Relaxed structures: F-43m CdTe(111)B on P63/mmc MoTe2(0001)

4 cells of CdTe(111)B on 7 of MoTe2(0001), with [10-1] along [5-4-10]; the film is strained by +1.6% and +1.6% in the plane and −1.3% along its normal. The learned potential PET-MAD placed the film on the substrate, for up to three pairs of terminations. DFT then relaxed up to 6 Å on each side of the interface, with the rest of the substrate held and the rest of the film rigid, and the same atoms of each slab alone.

The interface (24 Cd, 28 Mo and 80 Te atoms), relaxed in r2SCAN+rVV10:
132
Lattice="-1.7729 9.2123 0 -7.0916 -6.1415 0 0 0 64" pbc="T T F"
Te -7.097 -2.047 6.86
Te -3.551 -2.047 6.86
Te -5.324 1.024 6.86
Te -1.778 1.024 6.86
Te -7.097 4.094 6.86
Te -3.551 4.094 6.86
Te -1.778 7.165 6.86
Mo -7.099 -4.094 8.65
Mo -5.326 -1.023 8.65
Mo -1.78 -1.023 8.65
Mo -7.099 2.048 8.65
Mo -3.553 2.048 8.65
Mo -5.326 5.119 8.65
Mo -1.78 5.119 8.65
Te -7.098 -2.047 10.444
Te -3.552 -2.047 10.444
Te -5.325 1.023 10.444
Te -1.779 1.023 10.444
Te -7.098 4.094 10.444
Te -3.552 4.094 10.444
Te -1.779 7.165 10.444
Te -7.092 -4.094 13.921
Te -5.319 -1.024 13.921
Te -1.773 -1.024 13.921
Te -7.092 2.047 13.921
Te -3.546 2.047 13.921
Te -5.319 5.118 13.921
Te -1.773 5.118 13.921
Mo -7.092 -2.047 15.717
Mo -3.546 -2.047 15.717
Mo -5.319 1.024 15.717
Mo -1.773 1.024 15.717
Mo -7.092 4.094 15.717
Mo -3.546 4.094 15.717
Mo -1.773 7.165 15.717
Te -7.092 -4.094 17.512
Te -5.319 -1.024 17.512
Te -1.773 -1.024 17.512
Te -7.092 2.047 17.512
Te -3.546 2.047 17.512
Te -5.319 5.118 17.512
Te -1.773 5.118 17.512
Te -7.092 -2.047 21.041
Te -3.546 -2.047 21.041
Te -5.319 1.024 21.041
Te -1.773 1.024 21.041
Te -7.092 4.094 21.041
Te -3.546 4.094 21.041
Te -1.773 7.165 21.041
Mo -7.092 -4.094 22.836
Mo -5.319 -1.024 22.836
Mo -1.773 -1.024 22.836
Mo -7.092 2.047 22.836
Mo -3.546 2.047 22.836
Mo -5.319 5.118 22.836
Mo -1.773 5.118 22.836
Te -7.092 -2.047 24.632
Te -3.546 -2.047 24.632
Te -5.319 1.024 24.632
Te -1.773 1.024 24.632
Te -7.092 4.094 24.632
Te -3.546 4.094 24.632
Te -1.773 7.165 24.632
Te -7.071 -4.094 28.099
Te -5.293 -1.036 28.099
Te -1.749 -1.028 28.096
Te -7.07 2.035 28.097
Te -3.526 2.04 28.092
Te -5.305 5.106 28.098
Te -1.756 5.111 28.097
Mo -3.516 -2.062 29.891
Mo -7.072 -2.046 29.894
Mo -5.29 1.011 29.887
Mo -1.755 1.024 29.886
Mo -7.081 4.08 29.893
Mo -3.533 4.08 29.888
Mo -1.753 7.156 29.89
Te -7.077 -4.087 31.679
Te -5.279 -1.035 31.678
Te -1.744 -1.017 31.675
Te -7.063 2.024 31.676
Te -3.525 2.039 31.689
Te -5.31 5.098 31.678
Te -1.769 5.111 31.679
Te -6.971 -1.095 35.178
Te -7.88 3.645 35.182
Te -4.426 6.612 35.181
Cd -5.243 -3.081 36.304
Cd -1.29 -0.494 36.337
Cd -6.744 1.406 36.337
Cd -2.378 5.167 36.353
Te -5.242 -3.098 39.126
Te -1.705 -0.014 39.087
Te -6.111 1.507 39.085
Te -2.593 4.556 39.094
Cd -4.36 -0.564 39.971
Cd -0.787 2.531 39.972
Cd -5.263 4.077 39.971
Cd -1.698 7.13 39.982
Te -4.351 -0.53 42.804
Te -0.805 2.541 42.804
Te -5.237 4.077 42.804
Te -1.692 7.147 42.804
Cd -7.01 -1.043 43.69
Cd -3.465 2.028 43.69
Cd -7.897 3.563 43.69
Cd -4.351 6.634 43.69
Te -7.01 -1.041 46.523
Te -3.464 2.029 46.523
Te -7.897 3.565 46.523
Te -4.351 6.636 46.523
Cd -5.237 -3.09 47.408
Cd -1.692 -0.02 47.408
Cd -6.124 1.516 47.408
Cd -2.578 4.587 47.408
Te -5.237 -3.089 50.241
Te -1.692 -0.018 50.241
Te -6.124 1.518 50.241
Te -2.578 4.588 50.241
Cd -4.351 -0.531 51.126
Cd -0.805 2.539 51.126
Cd -5.237 4.075 51.126
Cd -1.692 7.145 51.126
Te -4.156 -0.765 53.82
Te -5.233 3.874 53.98
Te -1.488 7.12 53.977
Cd -4.141 6.4 54.058
Te -0.999 2.752 54.249
Cd -8.041 3.74 54.289
Cd -6.643 -0.89 55.249
Cd -3.695 1.676 55.254
Te -5.52 0.797 57.177

The strained slab of F-43m CdTe(111)B alone (24 Cd and 24 Te atoms), relaxed in r2SCAN+rVV10:
48
Lattice="-1.7729 9.2123 0 -7.0916 -6.1415 0 0 0 35.84" pbc="T T F"
Te -6.965 -1.11 6.911
Te -7.871 3.621 6.912
Te -4.418 6.602 6.91
Cd -5.236 -3.102 8.056
Cd -1.272 -0.519 8.091
Cd -6.753 1.382 8.095
Cd -2.368 5.173 8.099
Te -1.704 -0.028 10.839
Te -6.111 1.5 10.842
Te -2.585 4.549 10.842
Te -5.239 -3.108 10.879
Cd -4.36 -0.572 11.729
Cd -0.787 2.519 11.731
Cd -5.255 4.069 11.73
Cd -1.696 7.122 11.745
Te -4.35 -0.562 14.563
Te -0.804 2.508 14.563
Te -5.236 4.044 14.563
Te -1.69 7.114 14.563
Cd -7.009 -1.076 15.449
Cd -3.463 1.995 15.449
Cd -7.896 3.53 15.449
Cd -4.35 6.601 15.449
Te -7.009 -1.074 18.281
Te -3.463 1.997 18.281
Te -7.896 3.532 18.281
Te -4.35 6.603 18.281
Cd -5.236 -3.123 19.167
Cd -1.69 -0.053 19.167
Cd -6.123 1.483 19.167
Cd -2.577 4.554 19.167
Te -5.236 -3.121 21.999
Te -1.69 -0.051 21.999
Te -6.123 1.485 21.999
Te -2.577 4.555 21.999
Cd -4.35 -0.564 22.885
Cd -0.804 2.506 22.885
Cd -5.236 4.042 22.885
Cd -1.69 7.113 22.885
Te -4.155 -0.798 25.578
Te -5.232 3.841 25.738
Te -1.487 7.087 25.736
Cd -4.14 6.367 25.817
Te -0.997 2.719 26.008
Cd -8.04 3.707 26.047
Cd -6.641 -0.923 27.007
Cd -3.694 1.643 27.012
Te -5.519 0.764 28.936
